Relaxed structures: Fm-3m HfN(100) on Fd-3m Gd2Ti2O7(100)

5 cells of HfN(100) on 1 of Gd2Ti2O7(100), with [031] along [011]; the film is strained by +0.4% and +0.4% in the plane and +0.1% along its normal. The learned potential PET-MAD placed the film on the substrate, for up to three pairs of terminations. DFT then relaxed up to 6 Å on each side of the interface, with the rest of the substrate held and the rest of the film rigid, and the same atoms of each slab alone.

The interface (16 Gd, 30 Hf, 30 N, 56 O and 16 Ti atoms), relaxed in r2SCAN+rVV10:
148
Lattice="7.1646 0 0 0 7.1646 0 0 0 50.4" pbc="T T F"
O 5.03 2.014 7.396
O 5.033 5.145 7.392
Ti 4.949 3.58 8.3
Gd 5.477 7.16 8.31
O 3.422 3.583 9.428
O 3.854 -0.001 9.642
O 5.863 2.287 9.712
O 5.864 4.877 9.709
O 7.136 7.164 10.139
Gd 3.678 1.801 10.806
Gd 3.675 5.367 10.808
Ti 6.974 1.732 10.987
Ti 6.972 5.425 10.99
O 0.037 3.582 11.764
O 1.577 1.48 11.927
O 1.576 5.686 11.928
O 5.633 1.466 12.173
O 3.62 3.581 12.171
O 5.631 5.698 12.173
O 3.606 7.163 12.685
Ti 1.885 0 13.275
Gd 1.781 3.582 13.297
Gd 5.349 3.583 13.416
Ti 5.394 0 13.518
O 0 0 14.165
O 2.122 1.461 14.632
O 5.043 1.461 14.632
O 0 3.582 14.632
O 2.122 5.704 14.632
O 5.043 5.704 14.632
O 3.582 3.582 15.1
Gd 0 1.791 15.899
Ti 3.582 1.791 15.899
Gd 0 5.373 15.899
Ti 3.582 5.373 15.899
O 3.582 0 16.698
O 0 0 17.165
O 2.122 2.122 17.165
O 5.043 2.122 17.165
O 2.122 5.043 17.165
O 5.043 5.043 17.165
O 0 3.582 17.633
Gd 1.791 0 18.432
Gd 5.373 0 18.432
Ti 1.791 3.582 18.432
Ti 5.373 3.582 18.432
O 3.582 3.582 19.231
O 3.582 0 19.698
O 1.461 2.122 19.698
O 5.704 2.122 19.698
O 1.461 5.043 19.698
O 5.704 5.043 19.698
O 0 0 20.166
Ti 0 1.791 20.965
Gd 3.582 1.791 20.965
Ti 0 5.373 20.965
Gd 3.582 5.373 20.965
O 0 3.582 21.764
O 1.461 1.461 22.231
O 5.704 1.461 22.231
O 3.582 3.582 22.231
O 1.461 5.704 22.231
O 5.704 5.704 22.231
O 3.582 0 22.699
Ti 1.714 0.003 23.36
Gd 1.748 3.599 23.427
Ti 5.423 0.014 23.47
Gd 5.385 3.576 23.564
O 0.028 0.003 24.349
O 2.093 1.485 24.676
O 0.054 3.61 24.77
O 2.068 5.703 24.76
O 5.178 1.555 24.929
O 5.178 5.641 24.959
O 3.597 3.603 25.154
Ti 3.475 1.749 25.814
Ti 3.497 5.445 25.844
Gd 0.159 1.749 26.028
Gd 0.072 5.463 26.037
O 3.641 0.029 26.72
O 2.266 2.217 27.171
O 0.353 0.019 27.392
O 2.481 4.95 27.361
O 7.145 3.579 27.54
Ti 1.56 3.649 28.405
Gd 2.176 0.057 28.5
O 2.043 2.232 29.613
O 1.267 5.152 29.569
Hf 2.457 2.295 31.589
Hf 1.016 5.16 31.552
N 1.728 0.137 31.682
N 4.618 1.594 31.684
N 3.194 4.431 31.738
N 6.041 5.869 31.698
Hf 6.752 0.863 31.8
N 0.273 3.014 31.754
Hf 5.321 3.721 31.797
Hf 3.914 6.581 31.764
N 6.755 0.876 33.886
N 2.445 2.287 33.876
N 5.323 3.727 33.886
N 1.028 5.163 33.874
N 3.892 6.583 33.858
Hf 1.75 0.13 33.971
Hf 4.576 1.572 34.001
Hf 0.328 3.029 33.994
Hf 3.158 4.443 33.993
Hf 6.048 5.879 34.005
N 1.731 0.153 36.25
Hf 6.753 0.855 36.159
Hf 2.456 2.304 36.173
Hf 5.317 3.733 36.168
Hf 1.02 5.159 36.178
Hf 3.88 6.598 36.166
N 4.605 1.587 36.261
N 0.308 3.006 36.257
N 3.161 4.447 36.261
N 6.038 5.876 36.265
Hf 1.735 0.149 38.46
N 6.751 0.865 38.46
Hf 4.601 1.582 38.46
N 2.452 2.298 38.46
Hf 0.302 3.015 38.46
N 5.318 3.731 38.46
Hf 3.168 4.448 38.46
N 1.019 5.164 38.46
Hf 6.034 5.88 38.46
N 3.885 6.597 38.46
N 1.738 0.149 40.731
Hf 6.753 0.865 40.709
N 4.604 1.582 40.731
Hf 2.454 2.298 40.709
N 0.305 3.014 40.731
Hf 5.32 3.731 40.709
N 3.171 4.447 40.731
Hf 1.021 5.164 40.709
N 6.037 5.88 40.731
Hf 3.887 6.597 40.709
Hf 1.74 0.149 42.865
Hf 4.606 1.582 42.865
Hf 0.307 3.015 42.865
Hf 3.173 4.448 42.865
Hf 6.039 5.881 42.865
N 6.756 0.866 43.063
N 2.457 2.299 43.063
N 5.323 3.732 43.063
N 1.024 5.165 43.063
N 3.89 6.598 43.063

The strained slab of Fm-3m HfN(100) alone (30 Hf and 30 N atoms), relaxed in r2SCAN+rVV10:
60
Lattice="7.1646 0 0 0 7.1646 0 0 0 25.6" pbc="T T F"
N 1.725 0.168 7.125
N 4.591 1.601 7.125
N 0.292 3.034 7.125
N 3.158 4.467 7.125
N 6.024 5.9 7.125
Hf 6.74 0.885 7.269
Hf 2.441 2.318 7.269
Hf 5.307 3.751 7.269
Hf 1.008 5.183 7.269
Hf 3.874 6.616 7.269
N 6.74 0.885 9.361
N 2.441 2.318 9.361
N 5.307 3.751 9.361
N 1.008 5.184 9.361
N 3.874 6.617 9.361
Hf 1.725 0.169 9.475
Hf 4.59 1.602 9.475
Hf 0.292 3.034 9.475
Hf 3.158 4.468 9.475
Hf 6.023 5.9 9.475
Hf 6.74 0.886 11.632
Hf 2.441 2.319 11.632
Hf 5.307 3.752 11.632
Hf 1.008 5.185 11.632
Hf 3.874 6.617 11.632
N 1.725 0.169 11.731
N 4.59 1.602 11.731
N 0.292 3.035 11.731
N 3.158 4.468 11.731
N 6.023 5.901 11.731
Hf 1.725 0.17 13.922
N 6.74 0.886 13.922
Hf 4.59 1.603 13.922
N 2.441 2.319 13.922
Hf 0.292 3.035 13.922
N 5.307 3.752 13.922
Hf 3.158 4.468 13.922
N 1.008 5.185 13.922
Hf 6.024 5.901 13.922
N 3.874 6.618 13.922
N 1.728 0.169 16.193
Hf 6.742 0.886 16.171
N 4.593 1.602 16.193
Hf 2.444 2.319 16.171
N 0.295 3.035 16.193
Hf 5.309 3.751 16.171
N 3.16 4.468 16.193
Hf 1.011 5.184 16.171
N 6.026 5.901 16.193
Hf 3.876 6.617 16.171
Hf 1.729 0.17 18.327
Hf 4.595 1.603 18.327
Hf 0.296 3.036 18.327
Hf 3.162 4.469 18.327
Hf 6.028 5.902 18.327
N 6.745 0.887 18.525
N 2.446 2.32 18.525
N 5.312 3.753 18.525
N 1.014 5.186 18.525
N 3.879 6.619 18.525

The interface (16 Gd, 30 Hf, 30 N, 56 O and 16 Ti atoms), relaxed in r2SCAN+rVV10:
148
Lattice="7.1646 0 0 0 7.1646 0 0 0 50.4" pbc="T T F"
O 5.513 2.291 7.507
Gd 5.752 0.437 8.759
Ti 5.379 3.554 8.761
O 6.356 5.143 9.244
O 3.74 3.996 9.362
O 3.885 0.129 9.661
O 1.278 2.473 9.786
O 5.597 2.273 10.035
O 0.008 0.127 10.392
Gd 3.258 2.054 10.624
Ti 7.054 5.514 11.017
Gd 3.554 5.621 11.021
Ti 0.162 1.99 11.067
O 0 3.735 11.918
O 1.519 5.792 11.989
O 5.591 5.749 12.051
O 1.574 1.573 12.246
O 3.566 3.656 12.176
O 5.838 1.506 12.401
O 3.573 7.155 12.794
Gd 5.361 3.546 13.447
Ti 1.835 0.036 13.511
Ti 5.386 0.123 13.489
Gd 1.836 3.604 13.511
O 0 0 14.276
O 2.122 1.461 14.743
O 5.043 1.461 14.743
O 0 3.582 14.743
O 2.122 5.704 14.743
O 5.043 5.704 14.743
O 3.582 3.582 15.211
Gd 0 1.791 16.01
Ti 3.582 1.791 16.01
Gd 0 5.373 16.01
Ti 3.582 5.373 16.01
O 3.582 0 16.809
O 0 0 17.277
O 2.122 2.122 17.277
O 5.043 2.122 17.277
O 2.122 5.043 17.277
O 5.043 5.043 17.277
O 0 3.582 17.744
Gd 1.791 0 18.543
Gd 5.373 0 18.543
Ti 1.791 3.582 18.543
Ti 5.373 3.582 18.543
O 3.582 3.582 19.342
O 3.582 0 19.81
O 1.461 2.122 19.81
O 5.704 2.122 19.81
O 1.461 5.043 19.81
O 5.704 5.043 19.81
O 0 0 20.277
Ti 0 1.791 21.076
Gd 3.582 1.791 21.076
Ti 0 5.373 21.076
Gd 3.582 5.373 21.076
O 0 3.582 21.875
O 1.461 1.461 22.343
O 5.704 1.461 22.343
O 3.582 3.582 22.343
O 1.461 5.704 22.343
O 5.704 5.704 22.343
O 3.582 0 22.81
Gd 5.409 3.576 23.613
Gd 1.771 3.659 23.637
Ti 1.796 7.055 23.598
Ti 5.411 7.133 23.574
O 7.15 7.155 24.342
O 2.213 5.707 24.753
O 2.013 1.459 24.943
O 5.117 5.648 24.859
O 5.125 1.451 25.032
O 0.003 3.572 24.968
O 3.586 3.498 25.203
Ti 3.474 1.694 25.978
Gd 0.001 1.602 26.074
Ti 3.734 5.232 26.104
Gd 6.896 5.24 26.46
O 3.602 7.12 26.713
O 2.065 4.936 27.191
O 4.905 4.811 27.362
O 0.345 7.135 27.499
O 2.678 2.144 27.641
O 0.11 3.251 27.828
Ti 1.746 3.584 28.388
Gd 2.228 6.964 28.45
O 1.842 5.011 29.671
N 5.414 1.443 31.687
Hf 3.248 2.146 31.705
N 3.995 4.304 31.741
Hf 1.822 5.018 31.653
N 6.823 5.737 31.74
N 2.56 7.15 31.708
Hf 0.388 0.748 31.751
N 1.078 2.891 31.77
Hf 6.126 3.587 31.81
Hf 4.7 6.446 31.812
N 0.395 0.727 33.875
N 3.256 2.145 33.853
N 6.126 3.594 33.909
N 1.83 5.021 33.934
N 4.697 6.442 33.905
Hf 2.544 0.01 33.995
Hf 5.399 1.439 34.023
Hf 1.127 2.865 34.013
Hf 3.955 4.285 34.023
Hf 6.866 5.745 34.024
Hf 0.403 0.713 36.187
Hf 3.266 2.154 36.184
Hf 6.127 3.575 36.186
Hf 1.831 5.011 36.204
Hf 4.697 6.455 36.187
N 5.42 1.433 36.286
N 1.113 2.871 36.283
N 3.98 4.31 36.284
N 6.848 5.722 36.284
N 2.548 7.155 36.276
N 0.401 0.715 38.482
Hf 5.416 1.431 38.482
N 3.267 2.148 38.482
Hf 1.117 2.864 38.482
N 6.133 3.58 38.482
Hf 3.983 4.297 38.482
N 1.834 5.013 38.482
Hf 6.849 5.73 38.482
N 4.7 6.446 38.482
Hf 2.55 7.163 38.482
Hf 0.403 0.714 40.731
Hf 3.269 2.147 40.731
Hf 6.135 3.58 40.731
Hf 1.836 5.013 40.731
Hf 4.702 6.446 40.731
N 5.419 1.431 40.753
N 1.12 2.864 40.753
N 3.986 4.297 40.753
N 6.852 5.73 40.753
N 2.553 7.163 40.753
Hf 5.421 1.432 42.887
Hf 1.122 2.864 42.887
Hf 3.988 4.297 42.887
Hf 6.854 5.73 42.887
Hf 2.555 7.163 42.887
N 0.406 0.715 43.084
N 3.272 2.148 43.084
N 6.138 3.581 43.084
N 1.839 5.014 43.084
N 4.705 6.447 43.084
